Relaxed point defects in KZr2V3O12 (R-3c)

Each is one defect in a periodic cell, named by the atoms that it adds and removes. Nearby atoms may have rearranged, and its site needn't be the most stable one. Unless it was free, the lattice is the bulk crystal's, which may come from another functional.

One interstitial Cu atom (CuK4O48V12Zr8, net moment 1 μB), relaxed in r2SCAN with the lattice free:
73
Lattice="-4.601 -8.0128 0.0395 -9.2504 0.0277 0.0551 18.5654 10.671 -16.4755" pbc="T T T"
Zr 13.967 8.017 -15.954
O 10.402 4.006 -15.81
O 7.674 5.127 -15.676
O 9.989 6.937 -15.748
O 10.021 1.522 -14.613
O 5.656 6.702 -14.593
O 12.355 7.871 -14.636
V 10.669 3.088 -14.406
V 10.681 7.675 -14.381
V 6.715 5.4 -14.287
O 12.358 2.969 -14.178
O 9.96 9.211 -14.195
O 5.801 4.001 -13.984
O 9.937 3.825 -13.052
O 10.463 6.716 -12.988
O 7.672 5.813 -12.925
Zr 4.677 2.631 -12.788
K 0.188 0.063 -12.284
O 3.547 1.259 -11.775
Zr 9.367 5.394 -11.814
O 6.308 2.24 -11.551
O 4.154 4.217 -11.564
O 8.182 4.119 -10.636
O 1.689 4.911 -10.45
O 4.549 -1.065 -10.334
V 3.382 0.368 -10.3
V 7.34 2.67 -10.275
V 3.384 4.958 -10.241
O 3.876 6.597 -10.135
O -0.77 1.444 -10.02
O 1.727 -0.07 -9.894
Cu 5.963 -0.534 -9.216
O 4.05 1.249 -8.918
O 6.486 2.905 -8.811
O 3.769 4.17 -8.791
Zr 0.088 -0.008 -8.741
K -0.151 4.836 -8.151
O -1.956 -0.2 -7.893
Zr 4.699 2.672 -7.711
O 0.59 1.572 -7.483
O 0.806 -1.341 -7.356
O 3.003 2.535 -6.449
O 0.75 -3.891 -6.254
V -2.643 -0.033 -6.278
O -3.657 1.326 -6.286
V 1.328 -2.315 -6.05
V 1.357 2.266 -6.12
O 3.043 -2.386 -5.995
O -3.553 -1.422 -5.916
O 0.595 3.764 -5.794
O -1.442 0.179 -5.091
O 1.245 1.247 -4.761
Zr -4.643 -2.624 -4.576
O 0.72 -1.713 -4.584
K 4.545 2.659 -4.115
Zr 0.035 -0.007 -3.623
O -5.785 -3.886 -3.402
O -2.99 -2.904 -3.352
O -5.252 -0.991 -3.445
O -0.662 1.572 -2.44
O -1.043 -1.219 -2.303
O -7.644 -0.178 -2.201
V -5.959 -4.914 -2.055
V -1.972 -2.625 -2.018
V -5.952 -0.34 -2.032
O -7.621 -5.122 -1.762
O -0.955 -3.982 -1.805
O -9.907 -6.797 -1.741
O -5.206 -4.252 -0.675
O -5.637 -1.328 -0.682
O -2.88 -2.385 -0.602
Zr -9.253 -5.291 -0.44
K -4.604 -7.844 0.029
